Relaxed point defects in Li2ZnSi2Te2Se4 (Fdd2)

Each is one defect in a periodic cell, named by the atoms that it adds and removes. Nearby atoms may have rearranged, and its site needn't be the most stable one. Unless it was free, the lattice is the bulk crystal's, which may come from another functional.

Si in place of one Li atom (Li11Se24Si13Te12Zn6, charge +3), relaxed in r2SCAN:
66
Lattice="0 0 -10.6245 0 12.6138 -5.3123 12.6602 0 -5.3123" pbc="T T T"
Li 10.731 10.641 -18.552
Se 10.81 8.31 -17.476
Se 6.303 12.406 -17.396
Zn 8.387 12.554 -16.159
Si 12.615 8.391 -16.112
Li 12.406 4.366 -15.934
Li 8.747 8.236 -15.924
Te 8.67 1.958 -14.907
Te 4.172 10.611 -14.905
Se 8.653 10.549 -14.76
Se 0.148 10.614 -14.792
Te 12.624 10.575 -14.828
Se 12.609 1.989 -14.683
Se 8.486 5.992 -14.663
Se 4.188 6.558 -14.682
Si 2.032 10.667 -13.564
Zn 6.327 6.272 -13.528
Li 6.142 1.967 -13.355
Si 10.501 10.582 -13.428
Si 10.604 2.038 -13.281
Li 6.592 10.584 -13.242
Te 2.073 4.35 -12.213
Te 10.577 4.307 -12.188
Te 10.528 8.37 -12.168
Se 6.047 4.201 -12.093
Se 6.569 8.288 -12.108
Te 2.125 8.583 -12.146
Se 10.516 12.399 -12.077
Se 10.587 0.257 -11.944
Si 4.175 4.321 -10.835
Si 8.409 8.338 -10.765
Si 12.615 4.082 -10.725
Li 8.069 4.358 -10.551
Li 4.592 8.306 -10.556
Te 4.113 2.017 -9.502
Se 8.02 2.016 -9.476
Se 0.023 6.578 -9.452
Te 8.355 10.576 -9.535
Se 4.333 6.012 -9.364
Se 8.48 6.555 -9.39
Se 4.369 10.602 -9.437
Zn 2.19 6.507 -8.437
Zn 10.618 6.261 -8.249
Si 6.246 10.6 -8.116
Si 1.898 2.016 -8.049
Si 6.348 2.033 -7.962
Li 10.147 1.981 -8.002
Li 2.353 10.584 -7.884
Se 1.882 4.034 -6.873
Te 6.262 8.367 -6.883
Se 2.06 0.019 -6.821
Se 10.375 4.237 -6.813
Te 6.397 4.279 -6.816
Se 6.315 0.22 -6.67
Se 2.283 8.267 -6.749
Zn 0.037 12.494 -5.744
Si 4.168 8.317 -5.456
Zn 4.266 0.088 -5.387
Si 8.557 4.239 -5.44
Li 4.026 4.355 -5.28
Li 0.231 8.241 -5.246
Te 0.001 1.906 -4.16
Se 3.979 2.123 -4.1
Se 0.123 5.912 -4.138
Si 2.127 2.084 -2.779
Se 2.191 0.29 -1.415

Si in place of one Li atom (Li11Se24Si13Te12Zn6, charge +2, atomic moments summing to 0.6 μB), relaxed in r2SCAN:
66
Lattice="0 0 -10.6245 0 12.6138 -5.3123 12.6602 0 -5.3123" pbc="T T T"
Li 10.745 10.634 -18.56
Se 10.815 8.31 -17.462
Se 6.311 12.402 -17.38
Si 12.616 8.378 -16.086
Zn 8.407 12.561 -16.144
Li 12.392 4.333 -15.901
Li 8.737 8.252 -15.945
Te 8.486 1.983 -14.894
Te 4.169 10.598 -14.884
Se 0.164 10.601 -14.78
Te 12.623 10.581 -14.819
Se 12.373 1.985 -14.691
Se 8.486 6.033 -14.676
Se 4.203 6.532 -14.716
Se 8.65 10.539 -14.75
Zn 6.338 6.304 -13.532
Si 2.035 10.685 -13.524
Si 10.497 10.569 -13.417
Li 6.087 1.989 -13.297
Si 10.461 2.018 -13.316
Li 6.593 10.601 -13.237
Te 10.547 4.28 -12.187
Te 10.528 8.36 -12.153
Te 2.121 4.308 -12.141
Se 6.111 4.256 -12.109
Se 6.562 8.312 -12.09
Te 2.116 8.572 -12.131
Se 10.507 12.374 -12.056
Se 10.558 0.24 -11.973
Si 4.266 4.275 -10.795
Si 8.408 8.339 -10.753
Si 12.606 4.095 -10.737
Li 8.127 4.335 -10.551
Li 4.569 8.311 -10.539
Te 4.393 1.988 -9.573
Se 4.385 10.64 -9.46
Te 8.358 10.579 -9.532
Se 8.248 2.014 -9.446
Se 4.314 6.013 -9.36
Se 0.007 6.559 -9.437
Se 8.462 6.555 -9.378
Zn 2.162 6.404 -8.376
Si 1.863 2.031 -8.246
Zn 10.604 6.26 -8.238
Si 6.247 10.61 -8.117
Si 6.469 2.053 -8.048
Li 10.27 1.985 -7.93
Li 2.369 10.608 -7.883
Se 2.037 0.028 -6.854
Se 1.824 4.043 -6.882
Te 6.415 4.291 -6.865
Te 6.248 8.369 -6.891
Se 10.36 4.254 -6.776
Se 2.288 8.264 -6.77
Se 6.329 0.243 -6.726
Zn 0.003 12.543 -5.664
Zn 4.236 0.11 -5.492
Si 4.155 8.318 -5.454
Si 8.519 4.261 -5.431
Li 3.995 4.324 -5.343
Li 0.248 8.236 -5.239
Te 0.014 1.91 -4.162
Se 3.974 2.106 -4.101
Se 0.096 5.918 -4.121
Si 2.131 2.078 -2.762
Se 2.161 0.291 -1.38

Si in place of one Zn atom (Li12Se24Si13Te12Zn5, charge +2), relaxed in r2SCAN:
66
Lattice="0 0 -10.6245 0 12.6138 -5.3123 12.6602 0 -5.3123" pbc="T T T"
Li 10.705 10.622 -18.598
Se 10.755 8.361 -17.442
Se 6.345 12.347 -17.352
Si 12.612 8.372 -16.125
Li 12.357 4.397 -15.925
Li 8.72 8.316 -15.863
Te 8.442 1.998 -14.907
Te 4.212 10.611 -14.901
Se 12.442 1.918 -14.834
Se 0.216 10.709 -14.837
Se 8.463 6.047 -14.69
Se 4.2 6.557 -14.697
Se 8.724 10.645 -14.64
Zn 6.331 6.309 -13.537
Si 10.497 1.957 -13.447
Si 10.608 10.491 -13.402
Si 2.158 10.664 -13.439
Li 6.062 1.973 -13.211
Li 6.593 10.644 -13.209
Te 10.647 4.23 -12.332
Te 2.004 8.385 -12.334
Te 2.108 4.307 -12.128
Se 6.096 4.277 -12.132
Se 6.563 8.338 -12.13
Te 10.546 8.32 -12.127
Se 10.583 0.219 -12.048
Se 2.072 12.408 -12.045
Se 10.674 12.383 -11.971
Zn 8.451 0.006 -10.836
Si 4.281 4.284 -10.769
Si 8.376 8.324 -10.764
Zn 4.205 12.609 -10.835
Li 8.18 4.301 -10.668
Li 4.478 8.307 -10.664
Te 4.28 2.045 -9.562
Te 12.655 1.999 -9.566
Te 0.001 10.605 -9.555
Te 8.372 10.563 -9.556
Se 8.233 2.033 -9.422
Se 12.655 5.998 -9.416
Se 4.247 6.086 -9.427
Se 8.419 6.516 -9.433
Se 0.014 6.607 -9.425
Se 4.424 10.582 -9.422
Zn 2.138 6.312 -8.228
Zn 10.528 6.306 -8.229
Si 6.368 2.06 -8.102
Si 6.287 10.556 -8.096
Li 1.95 1.997 -7.977
Li 10.285 2.068 -7.943
Li 2.374 10.547 -7.937
Te 6.348 4.279 -6.858
Te 6.307 8.339 -6.853
Se 1.9 4.255 -6.819
Se 10.321 4.296 -6.775
Se 2.335 8.318 -6.769
Se 6.314 0.274 -6.727
Si 12.654 0.007 -5.514
Si 0.043 4.238 -5.502
Si 8.465 4.282 -5.454
Si 4.193 8.328 -5.45
Li 0.298 8.216 -5.291
Li 3.936 4.29 -5.241
Se 3.929 1.967 -4.012
Si 2.042 2.132 -2.779
Se 1.976 0.242 -1.346

Si in place of one Zn atom (Li12Se24Si13Te12Zn5, charge +1, atomic moments summing to 0.6 μB), relaxed in r2SCAN:
66
Lattice="0 0 -10.6245 0 12.6138 -5.3123 12.6602 0 -5.3123" pbc="T T T"
Li 10.72 10.576 -18.49
Se 10.786 8.294 -17.404
Se 6.308 12.375 -17.338
Si 12.621 8.321 -16.053
Li 12.416 4.33 -15.921
Li 8.719 8.277 -15.903
Se 12.403 1.844 -14.88
Te 8.431 2.002 -14.88
Te 4.152 10.591 -14.827
Te 12.629 10.578 -14.831
Se 8.448 6.043 -14.705
Se 12.645 6.545 -14.679
Se 4.191 6.558 -14.717
Se 8.668 10.589 -14.726
Se 0.192 10.557 -14.619
Si 10.526 1.947 -13.465
Zn 6.315 6.314 -13.537
Si 10.521 10.543 -13.422
Si 2.1 10.557 -13.329
Li 6.575 10.621 -13.252
Li 6.052 2.001 -13.213
Te 10.634 4.223 -12.33
Te 2.16 4.366 -12.183
Se 6.104 4.3 -12.111
Te 2.083 8.313 -12.14
Se 6.554 8.337 -12.1
Te 10.525 8.372 -12.126
Se 10.485 12.429 -12.066
Se 10.566 0.224 -12.036
Se 2.099 12.37 -12.003
Si 12.595 12.482 -10.926
Zn 8.428 0.003 -10.848
Si 4.277 4.307 -10.758
Li 8.2 4.32 -10.679
Si 8.382 8.33 -10.745
Li 4.511 8.322 -10.56
Te 4.268 2.048 -9.577
Se 8.231 2.047 -9.464
Te 8.382 10.555 -9.503
Se 4.272 6.079 -9.37
Se 8.432 6.518 -9.414
Se 4.43 10.633 -9.418
Zn 2.132 6.321 -8.221
Zn 10.556 6.272 -8.227
Si 6.374 2.062 -8.138
Si 6.274 10.585 -8.079
Li 1.885 1.925 -8
Li 10.322 2.084 -8.024
Li 2.383 10.654 -7.894
Se 1.898 4.241 -6.865
Te 6.391 4.29 -6.905
Se 6.341 0.267 -6.78
Se 10.346 4.271 -6.763
Se 2.322 8.35 -6.785
Te 6.28 8.361 -6.845
Zn 4.242 0.043 -5.546
Si 0.052 4.244 -5.533
Si 8.475 4.263 -5.457
Li 3.968 4.355 -5.361
Si 4.162 8.356 -5.44
Li 0.295 8.279 -5.26
Te 0.07 2.044 -4.272
Se 4.039 2.089 -4.146
Se 0.004 6.017 -4.144
Si 2.168 2.191 -2.854
Se 1.979 0.372 -1.43

Li in place of one Zn atom (Li25Se48Si24Te24Zn11, charge -1), relaxed in r2SCAN:
132
Lattice="8.4401 12.6138 -5.3123 -8.4401 12.6138 -5.3123 4.2201 0 15.9368" pbc="T T T"
Se 0.226 23.203 -9.435
Te 2.065 20.963 -6.867
Se -2.335 16.884 -6.784
Te 2.122 16.909 -6.811
Se -1.881 20.942 -6.803
Si -4.182 16.878 -5.449
Si 4.256 16.896 -5.44
Si -0.048 20.978 -5.446
Li -0.282 16.946 -5.268
Te -4.264 10.571 -4.209
Se 0.22 10.584 -4.155
Te 4.176 10.569 -4.213
Te -4.178 14.65 -4.21
Te 4.267 14.658 -4.215
Se -0.222 14.645 -4.143
Se 4.245 18.68 -4.064
Se -0.013 19.184 -4.081
Zn 2.112 18.94 -2.894
Si -6.371 10.58 -2.783
Si 2.056 10.579 -2.808
Si -2.059 14.649 -2.8
Si 6.372 14.65 -2.789
Li -1.839 10.62 -2.656
Li 1.846 14.611 -2.656
Li 6.595 10.626 -2.632
Li 2.376 23.297 -2.632
Te 2.149 4.265 -1.555
Te 2.044 8.346 -1.581
Te -2.054 16.884 -1.574
Te 6.377 16.878 -1.554
Se -2.34 4.276 -1.468
Se -1.899 8.337 -1.484
Se 2.077 12.375 -1.452
Se 1.893 16.895 -1.483
Se 2.335 20.97 -1.486
Se -6.331 12.371 -1.421
Se -2.082 12.851 -1.45
Se 6.333 12.859 -1.427
Zn 4.199 12.599 -0.25
Zn -4.201 12.634 -0.24
Si -0.054 8.353 -0.148
Si 0.05 16.881 -0.144
Si 4.173 20.967 -0.14
Li -0.277 4.314 0.024
Li -3.96 8.295 0.022
Li 4.478 8.267 -0.028
Li 3.956 16.927 0.014
Li 0.255 20.92 0.008
Se 4.398 10.537 1.103
Te -0.045 10.577 1.093
Te 8.36 10.576 1.107
Se -4.398 14.696 1.108
Te 0.044 14.654 1.094
Te 8.52 14.662 1.108
Te 4.174 23.168 1.13
Se -0.225 2.023 1.183
Se 4.229 6.06 1.222
Se -0.014 6.561 1.214
Se -3.991 10.591 1.167
Se 3.991 14.637 1.166
Se 0.018 18.676 1.212
Se 4.206 19.163 1.212
Zn 2.105 6.326 2.417
Zn 6.326 18.909 2.408
Si -2.157 10.578 2.514
Si 6.212 10.597 2.495
Si 2.155 14.651 2.512
Si 2.035 23.135 2.522
Li 1.839 1.986 2.682
Li 2.387 10.628 2.658
Li 6.063 14.544 2.681
Li -2.386 14.603 2.661
Te -2.155 8.348 3.748
Te 6.26 8.35 3.72
Te 2.153 16.884 3.744
Se 1.883 4.288 3.819
Se 2.322 8.348 3.843
Se 6.251 12.326 3.85
Se 10.627 12.902 3.845
Se -2.319 16.889 3.838
Se 6.103 16.875 3.817
Te 2.098 20.93 3.809
Se -2.122 12.37 3.877
Se 2.122 12.859 3.874
Zn 0.001 12.614 5.063
Li 8.44 12.612 5.063
Si 0.05 4.258 5.177
Si 4.183 8.36 5.168
Si 4.267 16.871 5.168
Li 3.959 4.359 5.295
Li 0.259 8.298 5.334
Li -0.259 16.933 5.335
Li 8.18 16.924 5.319
Li 4.502 20.907 5.357
Te 4.184 10.587 6.413
Te 4.267 14.667 6.432
Se 0.011 6.061 6.531
Se 4.211 6.569 6.539
Se 8.684 10.534 6.503
Se 0.222 10.586 6.495
Se -0.225 14.644 6.495
Se 8.193 14.693 6.5
Se 4.24 18.663 6.535
Se -0.019 19.16 6.559
Zn 6.337 6.306 7.725
Zn 2.118 18.91 7.72
Si 2.227 2.022 7.811
Si 2.073 10.573 7.828
Si -2.079 14.654 7.824
Si 6.403 14.708 7.831
Li -1.848 10.625 7.989
Li 6.654 10.64 7.983
Li 1.848 14.598 7.984
Li 10.223 14.583 7.981
Te 2.18 4.27 9.037
Se -1.888 8.331 9.147
Te 2.063 8.344 9.067
Se 6.565 8.331 9.155
Se 10.533 12.334 9.19
Se 2.098 12.362 9.197
Se -2.104 12.867 9.196
Se 6.348 12.892 9.182
Zn -4.239 12.608 10.371
Zn 4.238 12.622 10.359
Si 4.264 4.26 10.478
Si -0.045 8.343 10.488
Si 8.406 8.331 10.496
Li 4.493 8.283 10.641
Te 4.254 2.031 11.719
Se -0.015 6.55 11.847
Se 4.237 6.049 11.853
Zn 2.11 6.294 13.035

One Li vacancy (Li23Se48Si24Te24Zn12, charge -1), relaxed in r2SCAN:
131
Lattice="8.4401 12.6138 -5.3123 -8.4401 12.6138 -5.3123 4.2201 0 15.9368" pbc="T T T"
Se 0.232 23.181 -9.453
Te 2.154 16.883 -6.867
Te 2.06 20.947 -6.873
Se -2.33 16.889 -6.774
Se -1.889 20.954 -6.785
Si -4.17 16.864 -5.414
Si 4.266 16.875 -5.443
Si -0.04 20.962 -5.449
Li -0.269 16.938 -5.285
Te -4.269 10.559 -4.198
Te 4.17 10.574 -4.209
Te 4.255 14.655 -4.205
Se 0.214 10.586 -4.137
Se -0.224 14.648 -4.137
Te -4.253 14.705 -4.101
Se 4.227 18.68 -4.094
Se -0.025 19.177 -4.075
Zn 2.107 18.922 -2.903
Si -6.382 10.592 -2.767
Si 2.055 10.575 -2.792
Si 6.402 14.646 -2.819
Si -2.09 14.656 -2.816
Li -1.854 10.642 -2.63
Li 6.617 10.627 -2.645
Li 1.838 14.604 -2.642
Li 2.374 23.25 -2.648
Te 2.061 8.349 -1.554
Te -2.067 16.882 -1.565
Se -2.321 4.274 -1.458
Te 2.161 4.264 -1.54
Se -1.89 8.339 -1.48
Se -6.357 12.442 -1.543
Se 1.89 16.893 -1.475
Te 6.36 16.86 -1.546
Se 2.326 20.956 -1.478
Se 2.082 12.367 -1.429
Se -2.11 12.878 -1.427
Se 6.322 12.851 -1.448
Zn -4.286 12.623 -0.311
Zn 4.218 12.615 -0.257
Si -0.051 8.337 -0.132
Si 0.036 16.885 -0.148
Si 4.171 20.966 -0.14
Li -3.965 8.302 0.011
Li 4.483 8.3 0.019
Li 3.96 16.932 0.017
Li 0.264 20.91 0.024
Li -0.253 4.266 0.074
Te -0.054 10.571 1.097
Te 8.399 10.587 1.084
Te 0.041 14.656 1.094
Te 8.477 14.668 1.091
Te 4.173 23.19 1.105
Se 4.219 6.079 1.216
Se -0.011 6.554 1.232
Se -4.01 10.598 1.159
Se 4.44 10.588 1.182
Se -4.451 14.64 1.168
Se 3.993 14.641 1.182
Se 0.012 18.671 1.228
Se 4.206 19.174 1.225
Se -0.158 2.02 1.271
Zn 6.343 18.918 2.4
Zn 2.107 6.254 2.465
Si -2.173 10.577 2.503
Si 6.291 10.578 2.513
Si 2.149 14.653 2.519
Si 2.064 23.2 2.53
Li 2.37 10.625 2.673
Li -2.395 14.599 2.661
Li 6.074 14.602 2.664
Te -2.165 8.349 3.745
Se 1.859 4.198 3.761
Se 2.331 8.34 3.83
Te 6.285 8.354 3.756
Se -2.34 16.889 3.832
Te 2.145 16.88 3.76
Se 6.103 16.888 3.833
Te 2.062 20.965 3.756
Se -2.131 12.365 3.876
Se 6.316 12.367 3.883
Se 2.117 12.861 3.884
Se 10.561 12.869 3.878
Si 0.073 4.274 5.131
Zn -0.01 12.615 5.072
Zn 8.443 12.619 5.067
Si 4.168 8.348 5.17
Si 4.261 16.88 5.176
Li 3.888 4.301 5.27
Li 0.264 8.289 5.324
Li -0.281 16.93 5.338
Li 8.172 16.927 5.326
Li 4.491 20.908 5.333
Te 4.171 10.571 6.42
Te 4.26 14.652 6.415
Se 0.014 6.058 6.523
Se 4.205 6.543 6.515
Se 0.214 10.58 6.492
Se 8.665 10.589 6.493
Se -0.229 14.64 6.495
Se 8.219 14.644 6.5
Se 4.227 18.671 6.538
Se -0.013 19.17 6.538
Zn 6.321 6.304 7.715
Zn 2.106 18.916 7.746
Si 2.145 2.042 7.813
Si 2.056 10.576 7.836
Si 6.372 14.654 7.835
Si -2.067 14.651 7.851
Li -1.847 10.623 8.002
Li 6.596 10.623 7.984
Li 1.829 14.606 8.002
Li 10.286 14.601 8.005
Te 2.149 4.264 9.067
Te 2.061 8.345 9.064
Se 6.547 8.335 9.146
Se -1.884 8.327 9.151
Se 2.081 12.368 9.2
Se 10.543 12.369 9.211
Se -2.119 12.851 9.194
Se 6.332 12.854 9.187
Zn 4.207 12.625 10.384
Si 4.256 4.265 10.488
Si -0.044 8.343 10.497
Si 8.391 8.349 10.487
Zn -4.224 12.658 10.458
Li 4.478 8.295 10.642
Te 4.265 2.041 11.73
Se -0.011 6.541 11.849
Se 4.229 6.059 11.85
Zn 2.109 6.299 13.049
